Relaxed surfaces of Re3Os13 (Amm2)

Miller indices refer to the conventional cell with roughly a = 7.7 Å, b = 7.7 Å, c = 7.7 Å. A slab's termination, or an adsorbate's site, needn't be the most stable one. Unless it was free, the lattice is the bulk crystal's, which may come from another functional.

A (111) slab (39 Os and 9 Re atoms), relaxed in r2SCAN with the first 16 atoms held:
48
Lattice="5.4334 0 0 0.0006 9.4132 0 0 0 25.6229" pbc="T T F"
Os 2.713 -0.001 11.704
Re 1.367 2.364 11.701
Os 4.076 2.354 11.704
Os 2.711 4.703 11.708
Os 5.43 4.711 11.697
Os 1.358 7.059 11.702
Os 4.08 7.065 11.701
Re 5.418 9.404 11.716
Os 1.358 0.786 13.922
Os 4.08 0.785 13.916
Os 2.724 3.137 13.924
Os 5.428 3.135 13.926
Re 1.367 5.491 13.91
Os 4.076 5.491 13.921
Os 2.718 7.846 13.921
Os 5.433 7.843 13.924
Os 1.381 0.762 7.322
Os 4.067 0.781 7.326
Os 2.733 3.118 7.338
Re 5.421 3.129 7.334
Re 1.363 5.51 7.338
Os 4.092 5.472 7.345
Os 0.018 7.849 7.332
Os 2.707 7.845 7.327
Os 2.73 1.56 9.423
Os 5.428 1.564 9.447
Os 1.35 3.925 9.449
Os 4.096 3.912 9.425
Os 0.014 6.252 9.443
Re 1.379 8.614 9.404
Os 2.711 6.269 9.454
Os 4.077 8.643 9.46
Os 0.008 1.58 16.167
Os 2.69 1.58 16.183
Os 1.358 3.925 16.166
Os 4.069 3.945 16.197
Os 2.714 6.273 16.181
Re 5.398 6.28 16.218
Os 4.081 8.623 16.166
Re 1.357 8.656 16.212
Os 2.699 0.01 18.288
Re 1.357 2.348 18.279
Os 4.061 2.377 18.272
Os 2.734 4.713 18.287
Os 5.402 4.723 18.298
Os 1.333 7.078 18.294
Os 4.084 7.058 18.298
Os 0.013 9.409 18.293

A (011) slab (26 Os and 6 Re atoms), relaxed in r2SCAN with the first 12 atoms held:
32
Lattice="5.4334 0 0 0 7.6868 0 0 0 25.3913" pbc="T T F"
Os 2.713 0 11.341
Os 2.724 3.843 11.343
Os 5.428 3.843 11.345
Re 5.417 0 11.356
Os 1.358 1.923 12.698
Os 4.08 1.918 12.693
Os 1.358 5.764 12.698
Os 4.08 5.769 12.693
Os 5.43 3.843 14.049
Os 2.718 0 14.055
Os 5.432 0 14.06
Os 2.711 3.843 14.062
Os 1.361 1.924 7.414
Os 4.072 1.927 7.423
Os 0.013 0.06 8.717
Os 2.713 0.069 8.687
Os 0.01 3.779 8.688
Os 2.71 3.78 8.686
Re 1.373 1.933 9.907
Os 4.073 1.924 9.917
Re 1.359 5.763 9.905
Os 4.077 5.768 9.979
Os 4.077 1.917 15.427
Re 1.365 1.927 15.465
Re 1.36 5.755 15.481
Os 4.083 5.763 15.481
Os 0.003 3.912 16.71
Os 2.717 3.902 16.707
Os 2.701 7.636 16.695
Re 5.427 7.613 16.711
Os 1.342 5.767 17.985
Os 4.083 5.772 17.977

A (122) slab (52 Os and 12 Re atoms), relaxed in r2SCAN with the first 24 atoms held:
64
Lattice="5.4334 0 0 0.0006 16.3055 0 0 0 25.4133" pbc="T T F"
Os 2.714 1.81 11.11
Re 5.418 1.805 11.124
Os 2.719 9.964 11.108
Os 5.433 9.962 11.112
Re 1.367 7.695 11.739
Os 4.076 7.698 11.75
Os 1.359 15.851 11.749
Os 4.081 15.856 11.746
Os 2.725 5.433 12.393
Os 5.429 5.433 12.395
Os 2.712 13.585 12.395
Os 5.431 13.59 12.383
Os 1.358 3.171 13.03
Os 4.08 3.168 13.025
Re 1.367 11.332 13.025
Os 4.076 11.323 13.031
Os 2.718 0.906 13.67
Os 5.433 0.904 13.674
Os 2.714 9.058 13.672
Re 5.418 9.053 13.686
Os 1.358 6.793 14.31
Os 4.08 6.798 14.308
Re 1.367 14.942 14.301
Os 4.076 14.945 14.311
Os 0.024 15.322 7.405
Os 2.685 15.308 7.408
Os 4.091 13.137 8.008
Re 1.358 13.176 8
Os 2.73 10.862 8.649
Re 5.412 10.861 8.639
Os 0.022 2.66 8.705
Os 2.712 2.664 8.685
Re 1.371 0.477 9.074
Os 4.079 0.485 9.168
Os 1.377 8.606 9.294
Os 4.064 8.634 9.278
Os 5.426 14.442 9.83
Os 2.727 14.473 9.814
Os 0.008 6.405 9.924
Os 2.71 6.401 9.926
Re 1.365 4.126 10.37
Os 4.076 4.061 10.448
Os 1.342 12.22 10.448
Os 4.099 12.21 10.421
Os 0.02 4.549 14.95
Os 2.689 4.543 14.978
Os 2.723 12.667 15
Os 5.425 12.64 15.051
Os 1.344 10.383 15.474
Os 4.083 10.354 15.494
Re 1.371 2.306 15.616
Os 4.07 2.264 15.625
Os 2.735 8.122 16.128
Os 5.415 8.137 16.131
Os 2.708 16.276 16.281
Re 5.424 16.282 16.355
Os 1.343 14.1 16.715
Os 4.084 14.102 16.725
Re 1.364 5.889 16.772
Os 4.068 5.895 16.759
Os 0.011 3.596 17.424
Os 2.706 3.617 17.415
Os 1.328 1.443 18.01
Os 4.094 1.464 18.012
